Relaxed structures from a DFT study of perovskite SrHfO3 with 1 Mg for Hf and 2 Ta for Hf in 8 formula units; lowest arrangement found, stress-free

They can include metastable forms, forms that only their symmetry keeps from distorting, and reference structures, such as a clean host or a free molecule. Many lattices were held, and may come from another functional. Learned potentials proposed many of the starting structures, and made any amorphous part.

A crystal, started in the perovskite structure (Hf5MgSr8Ta2O24), relaxed in PBEsol with the lattice free:
{"group": "P-1", "cell": {"a": 8.073, "b": 8.078, "c": 8.094, "alpha": 89.92, "beta": 89.76, "gamma": 89.96}, "sites": [["Hf", "1c", 0, 0.5, 0], ["Hf", "1d", 0.5, 0, 0], ["Hf", "1e", 0.5, 0.5, 0], ["Hf", "1f", 0.5, 0, 0.5], ["Hf", "1h", 0.5, 0.5, 0.5], ["Mg", "1b", 0, 0, 0.5], ["O", "2i", 0.0239, 0.2606, 0.474], ["O", "2i", 0.0252, 0.0234, 0.7607], ["O", "2i", 0.034, 0.4752, 0.7452], ["O", "2i", 0.0427, 0.755, 0.9824], ["O", "2i", 0.2441, 0.5299, 0.4655], ["O", "2i", 0.2442, 0.0383, 0.0263], ["O", "2i", 0.2479, 0.4567, 0.0336], ["O", "2i", 0.25, 0.9701, 0.4734], ["O", "2i", 0.463, 0.2518, 0.5367], ["O", "2i", 0.4644, 0.546, 0.7491], ["O", "2i", 0.4714, 0.7509, 0.0536], ["O", "2i", 0.473, 0.9548, 0.7519], ["Sr", "2i", 0.2322, 0.7613, 0.2526], ["Sr", "2i", 0.2327, 0.7612, 0.7252], ["Sr", "2i", 0.2536, 0.244, 0.759], ["Sr", "2i", 0.2595, 0.2424, 0.2696], ["Ta", "1a", 0, 0, 0], ["Ta", "1g", 0, 0.5, 0.5]]}

A crystal, started in the perovskite structure (Hf5MgSr8Ta2O24), relaxed in r2SCAN+rVV10 with the lattice free:
{"group": "P-1", "cell": {"a": 8.079, "b": 8.083, "c": 8.096, "alpha": 89.96, "beta": 89.93, "gamma": 89.99}, "sites": [["Hf", "1c", 0, 0.5, 0], ["Hf", "1d", 0.5, 0, 0], ["Hf", "1e", 0.5, 0.5, 0], ["Hf", "1f", 0.5, 0, 0.5], ["Hf", "1h", 0.5, 0.5, 0.5], ["Mg", "1b", 0, 0, 0.5], ["O", "2i", 0.0197, 0.0189, 0.7601], ["O", "2i", 0.021, 0.2601, 0.4794], ["O", "2i", 0.0336, 0.4798, 0.7452], ["O", "2i", 0.0411, 0.755, 0.9854], ["O", "2i", 0.244, 0.5253, 0.4658], ["O", "2i", 0.2441, 0.0378, 0.0207], ["O", "2i", 0.2479, 0.4577, 0.0328], ["O", "2i", 0.2493, 0.975, 0.4786], ["O", "2i", 0.465, 0.5451, 0.749], ["O", "2i", 0.4694, 0.2518, 0.5387], ["O", "2i", 0.4705, 0.751, 0.0516], ["O", "2i", 0.4782, 0.9551, 0.7518], ["Sr", "2i", 0.2345, 0.7615, 0.7286], ["Sr", "2i", 0.2347, 0.7616, 0.2555], ["Sr", "2i", 0.2513, 0.2432, 0.7552], ["Sr", "2i", 0.2556, 0.2416, 0.2684], ["Ta", "1a", 0, 0, 0], ["Ta", "1g", 0, 0.5, 0.5]]}

A crystal, started in the perovskite structure (Hf5MgSr8Ta2O24), relaxed in LDA with the lattice free:
{"group": "P-1", "cell": {"a": 8.002, "b": 8.006, "c": 8.023, "alpha": 89.92, "beta": 89.74, "gamma": 89.97}, "sites": [["Hf", "1c", 0, 0.5, 0], ["Hf", "1d", 0.5, 0, 0], ["Hf", "1e", 0.5, 0.5, 0], ["Hf", "1f", 0.5, 0, 0.5], ["Hf", "1h", 0.5, 0.5, 0.5], ["Mg", "1b", 0, 0, 0.5], ["O", "2i", 0.024, 0.2596, 0.474], ["O", "2i", 0.026, 0.0236, 0.7597], ["O", "2i", 0.0361, 0.475, 0.7453], ["O", "2i", 0.0452, 0.7549, 0.9827], ["O", "2i", 0.2443, 0.0405, 0.0271], ["O", "2i", 0.2443, 0.5303, 0.4633], ["O", "2i", 0.248, 0.4542, 0.0354], ["O", "2i", 0.2494, 0.9698, 0.4725], ["O", "2i", 0.462, 0.2517, 0.538], ["O", "2i", 0.4623, 0.5477, 0.7492], ["O", "2i", 0.4704, 0.7509, 0.0561], ["O", "2i", 0.4719, 0.9529, 0.7518], ["Sr", "2i", 0.2309, 0.7613, 0.2525], ["Sr", "2i", 0.2314, 0.7615, 0.7242], ["Sr", "2i", 0.254, 0.244, 0.7602], ["Sr", "2i", 0.2605, 0.2421, 0.2709], ["Ta", "1a", 0, 0, 0], ["Ta", "1g", 0, 0.5, 0.5]]}
